Relaxed structures from a DFT study of the aqueous cleavage of the Si-C bond of Si(OH)3-CH2SiH3 (a cluster model of SiC or SiCO) by OH⁻; 3 further explicit waters

They can include metastable forms and fragments. Learned potentials proposed many of the starting structures.

The reactants' complex (1 C, 15 H, 7 O and 2 Si atoms, charge -1, singlet), relaxed in B3LYP-D4 in a continuum of water:
25
pbc="F F F"
O -0.114 -1.043 0.35
Si -0.061 -0.133 -0.966
O -0.906 -0.776 -2.248
O -0.772 1.359 -0.711
C 1.675 0.13 -1.612
Si 2.913 0.907 -0.451
O -2.437 -1.977 1.036
O 0.59 -0.016 2.623
O -0.16 2.454 1.776
O -3.427 -1.661 -1.474
H -1.52 -1.596 0.801
H -1.816 -1.097 -2.044
H -0.576 1.786 0.155
H 2.085 -0.847 -1.927
H 1.623 0.759 -2.519
H 4.227 1.114 -1.12
H 2.452 2.237 0.033
H 3.155 0.054 0.743
H -2.821 -1.347 1.664
H 1.552 -0.102 2.695
H 0.35 -0.447 1.731
H 0.632 3 1.657
H 0.174 1.604 2.167
H -3.656 -2.533 -1.829
H -3.165 -1.826 -0.529

The products' complex (1 C, 15 H, 7 O and 2 Si atoms, charge -1, singlet), relaxed in B3LYP-D4 in a continuum of water:
25
pbc="F F F"
O -0.002 2.147 2.08
Si -0.511 0.566 1.957
O -1.151 0.256 3.462
O -1.733 0.604 0.845
C 0.755 -0.12 -2.16
Si 0.14 1.643 -2.177
O 2.987 0.319 0.78
O -2.157 -1.707 -0.582
O 0.631 -0.485 1.645
O 0.091 -2.753 0.515
H 0.302 2.561 1.258
H -1.897 0.808 3.738
H -1.899 -0.214 0.316
H 0.45 -0.625 -1.232
H 1.855 -0.147 -2.224
H 0.639 2.365 -3.38
H -1.345 1.703 -2.203
H 0.612 2.392 -0.981
H 2.908 0.369 -0.183
H -1.978 -1.556 -1.522
H -1.357 -2.188 -0.242
H 0.346 -0.682 -3.015
H 2.077 0.026 1.095
H -0.079 -3.399 1.216
H 0.317 -1.884 0.994

An intermediate (1 C, 15 H, 7 O and 2 Si atoms, charge -1, singlet), relaxed in B3LYP-D4 in a continuum of water:
25
pbc="F F F"
O -0.811 -1.134 0.043
Si -0.158 0.438 0.164
O 1.481 0.876 0.436
O 0.233 0.309 -1.59
C -1.37 1.876 -0.02
Si -3.136 1.335 -0.257
O 1.6 -1.93 -2.209
O -0.314 0.288 1.949
O 2.982 -1.452 0.197
O 1.434 -1.777 2.638
H -0.879 -1.442 -0.872
H 1.644 1.083 1.368
H 0.706 1.083 -1.926
H -1.338 2.519 0.876
H -1.1 2.501 -0.888
H -4.065 2.494 -0.391
H -3.299 0.507 -1.483
H -3.618 0.528 0.898
H 2.135 -1.767 -3
H -1.187 -0.028 2.221
H 1.108 -1.077 -2.045
H 2.571 -0.559 0.261
H 2.597 -1.796 -0.639
H 0.792 -1.053 2.436
H 1.992 -1.822 1.835
